Relaxed crystal structures

Rb3CuO2 (P21/c), relaxed in r2SCAN+U:
{"group": "P2_1/c", "cell": {"a": 6.722, "b": 9.669, "c": 9.36, "beta": 111.88}, "sites": [["Rb", "4e", 0.2356, 0.0226, 0.3753], ["Rb", "4e", 0.2541, 0.0351, 0.9949], ["Rb", "4e", 0.2597, 0.7091, 0.1876], ["Cu", "4e", 0.2092, 0.1796, 0.673], ["O", "4e", 0.0097, 0.6982, 0.3789], ["O", "4e", 0.4326, 0.0608, 0.7227]]}

Rb3CuO2 (P41212), relaxed in r2SCAN+U:
{"group": "P4_12_12", "cell": {"a": 6.281, "c": 14.201}, "sites": [["Cu", "4a", -0.0068, -0.0068, 0], ["Rb", "4a", 0.4324, 0.4324, 0], ["Rb", "8b", -0.0315, 0.4671, 0.1258], ["O", "8b", 0.1906, 0.7891, 0.0185]]}
